Relaxed crystal structures

HfTa2 (I4/mmm), relaxed in r2SCAN:
{"group": "I4/mmm", "cell": {"a": 3.388, "c": 10.173}, "sites": [["Hf", "2a", 0, 0, 0], ["Ta", "4e", 0, 0, 0.3188]]}

Hf6ZnAl2 (I4/mmm), relaxed in r2SCAN:
{"group": "I4/mmm", "cell": {"a": 3.296, "c": 33.016}, "sites": [["Zn", "2a", 0, 0, 0], ["Hf", "4e", 0, 0, 0.4477], ["Hf", "4e", 0, 0, 0.1123], ["Al", "4e", 0, 0, 0.3336], ["Hf", "4e", 0, 0, 0.2201]]}

Hf7CuAl (Cmmm), relaxed in r2SCAN:
{"group": "Cmmm", "cell": {"a": 4.401, "b": 37.615, "c": 4.396}, "sites": [["Cu", "2a", 0, 0, 0], ["Cu", "2c", 0.5, 0, 0.5], ["Hf", "4i", 0, 0.4533, 0], ["Hf", "4j", 0, 0.0465, 0.5], ["Hf", "4i", 0, 0.1046, 0], ["Hf", "4j", 0, 0.3954, 0.5], ["Hf", "4i", 0, 0.3372, 0], ["Al", "4j", 0, 0.163, 0.5], ["Hf", "4i", 0, 0.2199, 0], ["Hf", "4j", 0, 0.2802, 0.5]]}

Hf5Ti2CuAl (Cmmm), relaxed in r2SCAN:
{"group": "Cmmm", "cell": {"a": 4.407, "b": 35.781, "c": 4.379}, "sites": [["Cu", "2a", 0, 0, 0], ["Cu", "2c", 0.5, 0, 0.5], ["Hf", "4i", 0, 0.4507, 0], ["Hf", "4j", 0, 0.0489, 0.5], ["Hf", "4i", 0, 0.11, 0], ["Hf", "4j", 0, 0.3901, 0.5], ["Hf", "4i", 0, 0.3288, 0], ["Al", "4j", 0, 0.1712, 0.5], ["Ti", "4i", 0, 0.2262, 0], ["Ti", "4j", 0, 0.2758, 0.5]]}

Hf9ZnSn2 (P4/mmm), relaxed in r2SCAN:
{"group": "P4/mmm", "cell": {"a": 4.363, "c": 13.18}, "sites": [["Zn", "1a", 0, 0, 0], ["Hf", "1c", 0.5, 0.5, 0], ["Hf", "4i", 0, 0.5, 0.1594], ["Sn", "2g", 0, 0, 0.3311], ["Hf", "2h", 0.5, 0.5, 0.328], ["Hf", "2e", 0, 0.5, 0.5]]}

Hf9CdSn2 (P4/mmm), relaxed in r2SCAN:
{"group": "P4/mmm", "cell": {"a": 4.41, "c": 13.213}, "sites": [["Cd", "1a", 0, 0, 0], ["Hf", "1c", 0.5, 0.5, 0], ["Hf", "4i", 0, 0.5, 0.1661], ["Sn", "2g", 0, 0, 0.3335], ["Hf", "2h", 0.5, 0.5, 0.3318], ["Hf", "2e", 0, 0.5, 0.5]]}

Hf9CdSn2 (P4/mmm), relaxed in PBEsol:
{"group": "P4/mmm", "cell": {"a": 4.374, "c": 13.023}, "sites": [["Cd", "1a", 0, 0, 0], ["Hf", "1c", 0.5, 0.5, 0], ["Hf", "4i", 0, 0.5, 0.1662], ["Sn", "2g", 0, 0, 0.3331], ["Hf", "2h", 0.5, 0.5, 0.332], ["Hf", "2e", 0, 0.5, 0.5]]}

Hf7Ti2CdSn2 (P4/mmm), relaxed in r2SCAN:
{"group": "P4/mmm", "cell": {"a": 4.407, "c": 12.747}, "sites": [["Cd", "1a", 0, 0, 0], ["Hf", "1c", 0.5, 0.5, 0], ["Hf", "4i", 0, 0.5, 0.172], ["Sn", "2g", 0, 0, 0.3434], ["Hf", "2h", 0.5, 0.5, 0.3446], ["Ti", "2e", 0, 0.5, 0.5]]}

Hf9HgSn2 (P4/mmm), relaxed in r2SCAN:
{"group": "P4/mmm", "cell": {"a": 4.401, "c": 13.215}, "sites": [["Hg", "1a", 0, 0, 0], ["Hf", "1c", 0.5, 0.5, 0], ["Hf", "4i", 0, 0.5, 0.1655], ["Sn", "2g", 0, 0, 0.3333], ["Hf", "2h", 0.5, 0.5, 0.3307], ["Hf", "2e", 0, 0.5, 0.5]]}

Hf9HgPb2 (P4/mmm), relaxed in r2SCAN:
{"group": "P4/mmm", "cell": {"a": 4.422, "c": 13.336}, "sites": [["Hg", "1a", 0, 0, 0], ["Hf", "1c", 0.5, 0.5, 0], ["Hf", "4i", 0, 0.5, 0.1623], ["Pb", "2g", 0, 0, 0.3325], ["Hf", "2h", 0.5, 0.5, 0.3288], ["Hf", "2e", 0, 0.5, 0.5]]}

Hf5Pb3 (P63/mcm), relaxed in r2SCAN:
{"group": "P6_3/mcm", "cell": {"a": 8.522, "c": 5.775}, "sites": [["Hf", "4d", "1/3", "2/3", 0], ["Hf", "6g", 0.2424, 0, 0.25], ["Pb", "6g", 0.6077, 0, 0.25]]}

HfV2 (Fd-3m), relaxed in PBEsol:
{"group": "Fd-3m", "origin": 2, "cell": {"a": 7.218}, "sites": [["Hf", "8a", 0.125, 0.125, 0.125], ["V", "16d", 0.5, 0.5, 0.5]]}

HfV2 (Fd-3m), no spin, relaxed in r2SCAN:
{"group": "Fd-3m", "origin": 2, "cell": {"a": 7.292}, "sites": [["Hf", "8a", 0.125, 0.125, 0.125], ["V", "16d", 0.5, 0.5, 0.5]]}

Hf9HgSn2 (P42/mmc), relaxed in r2SCAN:
{"group": "P4_2/mmc", "cell": {"a": 5.553, "c": 16.644}, "sites": [["Hg", "2c", 0, 0.5, 0], ["Sn", "4i", 0, 0.5, 0.3323], ["Hf", "2e", 0, 0, 0.25], ["Hf", "4g", 0, 0, 0.0823], ["Hf", "4k", 0.2515, 0.5, 0.5], ["Hf", "8p", 0.5, 0.249, 0.3346]]}

Hf9HgSn2 (P63/mmc), relaxed in r2SCAN:
{"group": "P6_3/mmc", "cell": {"a": 6.228, "c": 15.276}, "sites": [["Hg", "2c", "1/3", "2/3", 0.25], ["Sn", "4f", "1/3", "2/3", 0.5841], ["Hf", "6h", 0.8319, 0.6638, 0.25], ["Hf", "12k", 0.8334, 0.6668, 0.5828]]}
